Relaxed structures from a DFT study of Mg on Si's site next to Mg on Si's site in Si3N4 (P63/m)

They can include metastable forms, forms that only their symmetry keeps from distorting, and reference structures, such as a clean host or a free molecule. Many lattices were held, and may come from another functional. Learned potentials proposed many of the starting structures, and made any amorphous part.

A supercell with the defect (2 Mg, 48 N and 34 Si atoms, charge -2), relaxed in r2SCAN:
84
Lattice="3.8027 -6.5865 -5.8122 3.8027 6.5865 -5.8122 7.6055 0 5.8122" pbc="T T T"
N 6.627 2.148 -9.49
N 6.201 -2.006 -9.438
N 9.956 -0.015 -9.284
Si 9.96 -1.072 -8.051
Si 5.371 -1.546 -7.995
Si 7.363 2.655 -7.987
N 6.47 2.115 -6.717
Si 5.151 1.131 -6.574
Si 7.819 -2.631 -6.537
N 6.219 -1.957 -6.529
N 10.069 -0.243 -6.548
Si 9.834 1.51 -6.536
N 11.415 -2.192 -5.152
N 5.217 -4.549 -5.108
Si 3.619 -3.919 -5.105
N 3.798 -2.201 -5.072
N 8.604 -2.11 -5.073
Si 5.378 -1.507 -5.069
Si 13.017 -1.525 -5.089
Si 10.034 -1.139 -5.083
N 5.154 0.194 -5.089
N 12.841 0.198 -5.099
N 9.118 1.89 -5.092
Mg 7.329 2.68 -5.087
N 4.727 4.276 -5.081
Mg 6.22 5.512 -5.066
N 7.787 4.48 -4.27
Si 9.858 1.5 -3.666
Si 6.004 -4.974 -3.601
N 10.373 -4.37 -3.64
N 7.611 -4.313 -3.643
Si 7.793 -2.612 -3.622
N 6.199 -1.942 -3.594
N 10.04 -0.232 -3.613
Si 5.128 1.113 -3.598
Si 12.826 1.135 -3.629
N 3.737 2.135 -3.589
N 11.46 2.181 -3.609
Si 3.998 3.848 -3.65
N 6.45 2.084 -3.481
N 7.684 4.416 -2.692
Si 11.188 -3.907 -2.188
N 11.378 -2.205 -2.163
N 8.576 -2.132 -2.155
Si 10.011 -1.159 -2.17
Si 2.401 -1.126 -2.167
N 12.761 0.151 -2.213
N 8.988 1.949 -2.201
Si 7.383 2.574 -2.249
N 4.816 4.423 -2.186
Si 9.318 5.133 -2.205
N 5.202 -4.485 -2.142
N 3.768 -2.201 -2.086
Si 5.352 -1.535 -2.109
N 5.163 0.165 -2.129
N 2.434 -0.078 -0.897
N 7.634 -4.396 -0.771
Si 2.233 1.558 -0.764
N 11.35 2.139 -0.755
Si 9.003 -5.42 -0.726
N 10.406 -4.417 -0.736
Si 7.789 -2.688 -0.702
N 9.963 -0.227 -0.724
Si 5.179 1.187 -0.742
Si 9.784 1.492 -0.736
N 6.6 2.233 -0.733
N 3.826 2.254 -0.72
Si 11.626 3.843 -0.706
N 10.004 4.589 -0.746
N 6.183 -1.972 -0.629
N 8.658 -2.234 0.715
Si 10.02 -1.175 0.715
N 5.25 0.261 0.729
N 8.948 1.941 0.718
Si 7.396 2.681 0.72
Si 5.482 -1.456 0.888
N 9.939 -0.24 2.143
Si 7.916 -2.709 2.211
N 6.449 -1.839 2.239
Si 5.153 1.214 2.174
Si 9.773 1.483 2.179
N 5.239 0.239 3.622
N 8.964 2.03 3.603
N 8.663 -2.219 3.671

A supercell with the defect (2 Mg, 48 N and 34 Si atoms, charge -2), relaxed in HSE06:
84
Lattice="3.8027 -6.5865 -5.8122 3.8027 6.5865 -5.8122 7.6055 0 5.8122" pbc="T T T"
N 6.623 2.152 -9.492
N 6.201 -2.007 -9.438
N 9.961 -0.013 -9.283
Si 9.965 -1.072 -8.053
Si 5.371 -1.548 -7.995
Si 7.359 2.658 -7.989
N 6.464 2.122 -6.719
Si 5.148 1.131 -6.574
Si 7.822 -2.63 -6.537
N 6.22 -1.958 -6.529
N 10.07 -0.244 -6.549
Si 9.834 1.509 -6.538
N 11.415 -2.193 -5.154
N 5.215 -4.55 -5.107
Si 3.617 -3.918 -5.106
N 3.799 -2.201 -5.073
N 8.606 -2.111 -5.073
Si 5.378 -1.508 -5.07
Si 13.017 -1.527 -5.089
Si 10.036 -1.139 -5.084
N 5.155 0.194 -5.088
N 12.841 0.197 -5.098
N 9.119 1.886 -5.093
Mg 7.328 2.68 -5.086
N 4.723 4.28 -5.081
Mg 6.224 5.512 -5.067
N 7.79 4.48 -4.25
Si 9.859 1.5 -3.665
Si 6.003 -4.972 -3.6
N 10.372 -4.372 -3.641
N 7.61 -4.312 -3.643
Si 7.794 -2.613 -3.622
N 6.199 -1.942 -3.594
N 10.04 -0.232 -3.614
Si 5.126 1.112 -3.597
Si 12.825 1.134 -3.628
N 3.736 2.135 -3.587
N 11.46 2.181 -3.607
Si 3.998 3.847 -3.649
N 6.447 2.084 -3.48
N 7.687 4.416 -2.708
Si 11.186 -3.908 -2.189
N 11.377 -2.206 -2.163
N 8.576 -2.132 -2.155
Si 10.012 -1.16 -2.17
Si 2.405 -1.123 -2.168
N 12.762 0.15 -2.211
N 8.986 1.949 -2.201
Si 7.382 2.576 -2.249
N 4.819 4.424 -2.186
Si 9.318 5.131 -2.207
N 5.198 -4.487 -2.141
N 3.768 -2.2 -2.085
Si 5.352 -1.537 -2.109
N 5.165 0.164 -2.129
N 2.441 -0.075 -0.899
N 7.634 -4.396 -0.772
Si 2.234 1.561 -0.764
N 11.348 2.138 -0.755
Si 9.001 -5.421 -0.726
N 10.404 -4.417 -0.737
Si 7.788 -2.688 -0.701
N 9.964 -0.227 -0.725
Si 5.178 1.186 -0.741
Si 9.782 1.493 -0.736
N 6.6 2.232 -0.734
N 3.828 2.255 -0.719
Si 11.626 3.842 -0.707
N 10.003 4.588 -0.747
N 6.181 -1.973 -0.627
N 8.658 -2.231 0.716
Si 10.022 -1.174 0.714
N 5.248 0.259 0.729
N 8.948 1.942 0.719
Si 7.395 2.681 0.719
Si 5.48 -1.458 0.892
N 9.943 -0.239 2.142
Si 7.92 -2.709 2.212
N 6.451 -1.841 2.239
Si 5.15 1.212 2.174
Si 9.773 1.484 2.18
N 5.239 0.238 3.623
N 8.962 2.03 3.605
N 8.663 -2.214 3.672

A supercell with the defect (2 Mg, 48 N and 34 Si atoms, charge -2), relaxed in PBEsol:
84
Lattice="3.8027 -6.5865 -5.8122 3.8027 6.5865 -5.8122 7.6055 0 5.8122" pbc="T T T"
N 6.611 2.143 -9.493
N 6.222 -2.017 -9.438
N 9.977 0 -9.285
Si 5.379 -1.568 -7.996
Si 9.982 -1.063 -8.047
Si 7.344 2.656 -7.992
N 6.457 2.103 -6.719
Si 5.138 1.111 -6.574
Si 7.839 -2.63 -6.536
N 6.229 -1.969 -6.529
N 10.075 -0.225 -6.544
Si 9.82 1.527 -6.537
N 11.416 -2.192 -5.157
N 5.208 -4.537 -5.11
Si 3.601 -3.919 -5.109
N 3.796 -2.203 -5.072
N 8.617 -2.102 -5.072
Si 5.384 -1.526 -5.069
Si 13.027 -1.541 -5.086
Si 10.045 -1.123 -5.081
N 5.146 0.177 -5.089
N 12.835 0.184 -5.098
N 9.093 1.916 -5.093
Mg 7.295 2.708 -5.094
N 4.769 4.271 -5.081
Mg 6.249 5.531 -5.07
N 7.786 4.481 -4.234
Si 9.845 1.521 -3.667
Si 5.998 -4.955 -3.603
N 10.354 -4.378 -3.641
N 7.61 -4.31 -3.648
Si 7.809 -2.611 -3.623
N 6.206 -1.954 -3.593
N 10.041 -0.213 -3.613
Si 5.12 1.098 -3.599
Si 12.813 1.121 -3.628
N 3.737 2.133 -3.587
N 11.455 2.179 -3.609
Si 4.027 3.841 -3.648
N 6.433 2.091 -3.486
N 7.686 4.414 -2.702
Si 11.167 -3.909 -2.189
N 11.375 -2.207 -2.166
N 8.586 -2.125 -2.154
Si 2.41 -1.113 -2.17
Si 10.02 -1.145 -2.17
N 12.749 0.131 -2.213
N 8.978 1.966 -2.2
Si 7.367 2.585 -2.246
N 4.837 4.427 -2.185
Si 9.326 5.115 -2.199
N 5.192 -4.467 -2.145
N 3.764 -2.203 -2.077
Si 5.358 -1.555 -2.108
N 5.162 0.149 -2.132
N 2.441 -0.061 -0.899
N 7.628 -4.396 -0.776
Si 2.228 1.579 -0.767
N 11.35 2.137 -0.754
Si 8.986 -5.435 -0.725
N 10.389 -4.424 -0.737
Si 7.799 -2.69 -0.703
N 9.965 -0.213 -0.725
Si 5.169 1.174 -0.745
Si 9.775 1.509 -0.735
N 6.584 2.232 -0.732
N 3.828 2.256 -0.72
Si 11.652 3.836 -0.705
N 10.023 4.576 -0.739
N 6.188 -1.984 -0.625
N 8.672 -2.236 0.713
Si 10.028 -1.164 0.712
N 5.239 0.243 0.724
N 8.938 1.951 0.719
Si 7.378 2.682 0.722
Si 5.48 -1.476 0.893
N 9.939 -0.229 2.141
Si 7.935 -2.714 2.209
N 6.463 -1.845 2.241
Si 5.134 1.195 2.172
Si 9.766 1.496 2.179
N 5.231 0.223 3.623
N 8.955 2.046 3.603
N 8.68 -2.221 3.671

A supercell with the defect (2 Mg, 48 N and 34 Si atoms, charge -2), relaxed in RPBE:
84
Lattice="3.8027 -6.5865 -5.8122 3.8027 6.5865 -5.8122 7.6055 0 5.8122" pbc="T T T"
N 6.617 2.138 -9.492
N 6.224 -2.012 -9.44
N 9.947 -0.004 -9.286
Si 5.379 -1.565 -7.998
Si 9.974 -1.062 -8.047
Si 7.347 2.653 -7.99
N 6.467 2.091 -6.718
Si 5.142 1.111 -6.575
Si 7.835 -2.629 -6.537
N 6.23 -1.962 -6.53
N 10.071 -0.227 -6.545
Si 9.819 1.526 -6.535
N 11.417 -2.191 -5.159
N 5.209 -4.538 -5.11
Si 3.604 -3.921 -5.108
N 3.797 -2.203 -5.07
N 8.612 -2.099 -5.072
Si 5.384 -1.523 -5.069
Si 13.028 -1.538 -5.087
Si 10.042 -1.125 -5.082
N 5.148 0.179 -5.089
N 12.839 0.186 -5.099
N 9.088 1.912 -5.093
Mg 7.294 2.711 -5.096
N 4.775 4.267 -5.081
Mg 6.249 5.531 -5.072
N 7.79 4.484 -4.249
Si 9.843 1.518 -3.669
Si 5.996 -4.957 -3.602
N 10.358 -4.378 -3.642
N 7.609 -4.312 -3.647
Si 7.805 -2.611 -3.623
N 6.205 -1.948 -3.592
N 10.037 -0.216 -3.614
Si 5.123 1.097 -3.599
Si 12.815 1.122 -3.628
N 3.738 2.132 -3.588
N 11.454 2.179 -3.611
Si 4.026 3.842 -3.65
N 6.444 2.077 -3.488
N 7.685 4.415 -2.689
Si 11.17 -3.91 -2.19
N 11.375 -2.207 -2.167
N 8.582 -2.123 -2.155
Si 2.406 -1.115 -2.168
Si 10.017 -1.147 -2.171
N 12.75 0.133 -2.215
N 8.979 1.964 -2.2
Si 7.369 2.58 -2.247
N 4.834 4.425 -2.185
Si 9.329 5.12 -2.2
N 5.195 -4.464 -2.143
N 3.763 -2.203 -2.067
Si 5.357 -1.554 -2.106
N 5.162 0.15 -2.131
N 2.428 -0.063 -0.898
N 7.628 -4.396 -0.774
Si 2.226 1.576 -0.767
N 11.351 2.135 -0.753
Si 8.989 -5.433 -0.725
N 10.394 -4.428 -0.738
Si 7.798 -2.689 -0.703
N 9.958 -0.215 -0.725
Si 5.171 1.177 -0.745
Si 9.776 1.506 -0.736
N 6.586 2.23 -0.732
N 3.827 2.256 -0.719
Si 11.651 3.836 -0.703
N 10.026 4.583 -0.739
N 6.191 -1.979 -0.625
N 8.672 -2.237 0.713
Si 10.026 -1.165 0.712
N 5.24 0.247 0.723
N 8.938 1.947 0.718
Si 7.381 2.682 0.721
Si 5.487 -1.469 0.892
N 9.932 -0.232 2.142
Si 7.934 -2.714 2.21
N 6.471 -1.83 2.241
Si 5.139 1.198 2.172
Si 9.766 1.493 2.179
N 5.232 0.226 3.623
N 8.956 2.045 3.601
N 8.68 -2.224 3.672

A supercell with the defect (2 Mg, 96 N and 70 Si atoms, charge -2), relaxed in r2SCAN:
168
Lattice="0 -13.173 0 11.4082 -6.5865 0 -3.8027 6.5865 11.6245" pbc="T T T"
N 8.664 -15.403 0.721
Si 10.028 -14.342 0.723
Mg 2.431 -14.243 0.748
N 5.231 -12.925 0.738
N 8.933 -11.231 0.728
N 1.408 -11.146 0.708
Si -0.187 -10.503 0.715
Si 7.377 -10.485 0.727
N 0 -8.785 0.727
N 7.61 -8.779 0.724
N 4.817 -8.696 0.727
Si 1.58 -8.082 0.724
Si 9.215 -8.123 0.722
Si 6.246 -7.715 0.725
N 1.336 -6.382 0.716
N 9.036 -6.392 0.72
N 5.313 -4.669 0.722
Mg 3.505 -3.903 0.731
N 0.947 -2.319 0.717
Si 5.479 -14.64 0.897
N 3.986 -2.111 1.568
Si 6.054 -5.073 2.146
Si 0.208 -2.732 2.149
N 10.423 -17.602 2.172
Si 7.921 -15.881 2.207
N 9.948 -13.403 2.178
Si 5.151 -11.964 2.183
Si 9.77 -11.678 2.18
Si 2.208 -11.563 2.205
N 6.569 -10.965 2.189
N 3.81 -10.898 2.183
Si 4.016 -9.195 2.181
N 10.021 -8.583 2.188
N 2.426 -8.514 2.187
N 6.251 -6.803 2.202
Si 1.317 -5.469 2.211
Si 9.021 -5.45 2.177
N -0.071 -4.441 2.223
N 7.661 -4.402 2.218
N 6.462 -15.001 2.251
N 2.663 -4.534 2.347
N 2.342 -13.19 2.354
N 3.883 -2.174 3.148
Si 5.517 -14.622 3.612
Si 10.042 -14.323 3.639
N 5.225 -12.932 3.641
N 8.948 -11.225 3.642
Si -0.214 -10.484 3.632
Si 7.386 -10.493 3.641
N -0.008 -8.781 3.629
N 4.818 -8.729 3.65
Si 9.205 -8.12 3.63
Si 6.24 -7.738 3.645
N 9.037 -6.396 3.632
N 5.215 -4.613 3.629
Si 3.589 -4.026 3.577
N 1.025 -2.191 3.632
Si 2.345 -1.073 3.586
N 8.697 -15.403 3.675
N 1.395 -11.071 3.673
N 7.61 -8.786 3.66
Si 1.579 -8.119 3.654
N 1.309 -6.429 3.681
Si 5.185 -11.999 5.097
Si 2.218 -11.647 5.075
N 3.809 -10.97 5.087
N 6.579 -10.981 5.099
Si 4.009 -9.251 5.095
N 2.43 -8.55 5.11
N -1.424 -6.79 5.082
N 6.201 -6.795 5.103
Si 1.385 -5.431 5.082
Si 8.995 -5.444 5.079
Si -1.593 -5.066 5.083
Si 6.02 -5.073 5.085
N 0.002 -4.391 5.1
N 2.806 -4.396 5.093
N 7.611 -4.405 5.092
Si 0.217 -2.678 5.08
Si 7.835 -2.699 5.091
N -1.374 -1.983 5.088
N 6.235 -1.969 5.08
N 2.408 -0.219 5.099
N -1.014 2.162 5.072
N 3.807 -2.195 6.437
N 8.614 -15.356 6.537
N 5.219 -12.966 6.536
N 1.385 -11.213 6.531
N 8.98 -11.198 6.532
Si -0.201 -10.511 6.517
Si 7.399 -10.496 6.546
N -0.003 -8.787 6.536
Si 9.196 -8.11 6.536
Si -1.392 -7.749 6.524
N 1.428 -6.375 6.548
N 9.011 -6.39 6.525
N 5.186 -4.616 6.541
Si 3.604 -3.918 6.534
N 1.014 -2.179 6.543
Si 5.397 -1.513 6.53
Si 2.412 -1.161 6.534
N 4.808 -8.758 6.557
N 7.6 -8.781 6.55
Si 1.586 -8.102 6.562
Si 6.216 -7.744 6.553
N -1.42 -6.8 7.946
N -1.011 2.159 7.935
Si 5.181 -12.018 7.993
N 3.801 -10.981 7.979
N 6.581 -10.999 7.989
Si 3.988 -9.262 8.009
N 2.4 -8.563 8.03
N 6.17 -6.797 8
Si 1.389 -5.432 8
Si -1.592 -5.076 7.988
Si 6.014 -5.071 7.999
N 0.004 -4.399 7.998
N 2.779 -4.392 7.983
N 7.602 -4.395 7.977
Si 0.202 -2.68 7.996
Si 7.812 -2.679 7.997
N -1.383 -1.979 7.987
N 6.215 -1.985 7.974
N 2.412 -0.213 7.98
Si -2.421 1.149 7.984
Si 2.207 1.514 7.994
Si 7.394 -10.499 9.439
N 7.569 -8.787 9.449
Si -1.408 -7.717 9.438
N 5.147 -4.639 9.438
N -2.417 -4.54 9.409
Si 3.583 -3.91 9.441
N 1.012 -2.153 9.437
N 3.802 -2.201 9.398
Si -2.241 -1.531 9.434
Si 5.395 -1.529 9.438
Si 2.429 -1.158 9.434
N -2.478 0.165 9.4
N 5.225 0.197 9.434
N 1.382 1.964 9.435
Si -0.241 2.636 9.43
N -2.815 4.423 9.434
N -0.022 -8.793 9.522
N 4.775 -8.748 9.464
Si 1.562 -8.106 9.503
Si 6.193 -7.745 9.455
N 1.448 -6.374 9.455
N -1.333 -6.671 10.714
N -1.144 2.133 10.707
Si 5.198 -12.025 10.891
N 3.829 -10.987 10.855
N 6.609 -11.019 10.892
Si 3.987 -9.281 10.926
N 6.146 -6.81 10.904
Si 1.364 -5.408 10.9
Si 5.973 -5.086 10.899
Si -1.57 -5.037 10.86
N 2.77 -4.382 10.893
N 7.537 -4.434 10.853
N 0.018 -4.333 10.904
Si 7.809 -2.721 10.908
Si 0.209 -2.629 10.902
N 6.207 -1.997 10.879
N -1.384 -1.942 10.891
N 2.443 -0.222 10.872
Si -2.465 1.146 10.855
Si 2.222 1.508 10.908
N 2.375 -8.56 10.991
